Relaxed structures: AlTe

In AlTe, every Al atom was replaced by B or In. Each began in the structure of AlTe, and the atoms and the lattice relaxed within its symmetry.

AlTe (R-3m), relaxed in r2SCAN+D3(BJ) (our DFT code):
{"group": "R-3m", "cell": {"a": 4.093, "c": 25.924}, "sites": [["Al", "6c", 0, 0, 0.049], ["Te", "6c", 0, 0, 0.236]]}

AlTe (R-3m), relaxed in rVV10 (our DFT code):
{"group": "R-3m", "cell": {"a": 4.16, "c": 25.747}, "sites": [["Al", "6c", 0, 0, 0.0497], ["Te", "6c", 0, 0, 0.2342]]}

AlTe (R-3m), relaxed in rev-vdW-DF2 (VASP):
{"group": "R-3m", "cell": {"a": 4.112, "c": 25.76}, "sites": [["Al", "6c", 0, 0, 0.0496], ["Te", "6c", 0, 0, 0.234]]}

AlTe (R-3m), relaxed in r2SCAN+D4 (VASP):
{"group": "R-3m", "cell": {"a": 4.098, "c": 26.107}, "sites": [["Al", "6c", 0, 0, 0.0487], ["Te", "6c", 0, 0, 0.2367]]}

BTe (R-3m), relaxed in r2SCAN+D3(BJ) (our DFT code):
{"group": "R-3m", "cell": {"a": 3.569, "c": 22.5}, "sites": [["B", "6c", 0, 0, 0.0372], ["Te", "6c", 0, 0, 0.2507]]}

BTe (R-3m), relaxed in rVV10 (our DFT code):
{"group": "R-3m", "cell": {"a": 3.616, "c": 22.439}, "sites": [["B", "6c", 0, 0, 0.0373], ["Te", "6c", 0, 0, 0.2496]]}

InTe (R-3m), relaxed in r2SCAN+D3(BJ) (our DFT code):
{"group": "R-3m", "cell": {"a": 4.325, "c": 26.747}, "sites": [["In", "6c", 0, 0, 0.0519], ["Te", "6c", 0, 0, 0.2302]]}

InTe (R-3m), relaxed in rVV10 (our DFT code):
{"group": "R-3m", "cell": {"a": 4.415, "c": 26.549}, "sites": [["In", "6c", 0, 0, 0.0533], ["Te", "6c", 0, 0, 0.2275]]}

InTe (R-3m), relaxed in rev-vdW-DF2 (VASP):
{"group": "R-3m", "cell": {"a": 4.356, "c": 26.52}, "sites": [["In", "6c", 0, 0, 0.0528], ["Te", "6c", 0, 0, 0.2279]]}

InTe (R-3m), relaxed in r2SCAN+D4 (VASP):
{"group": "R-3m", "cell": {"a": 4.332, "c": 26.888}, "sites": [["In", "6c", 0, 0, 0.0517], ["Te", "6c", 0, 0, 0.2306]]}
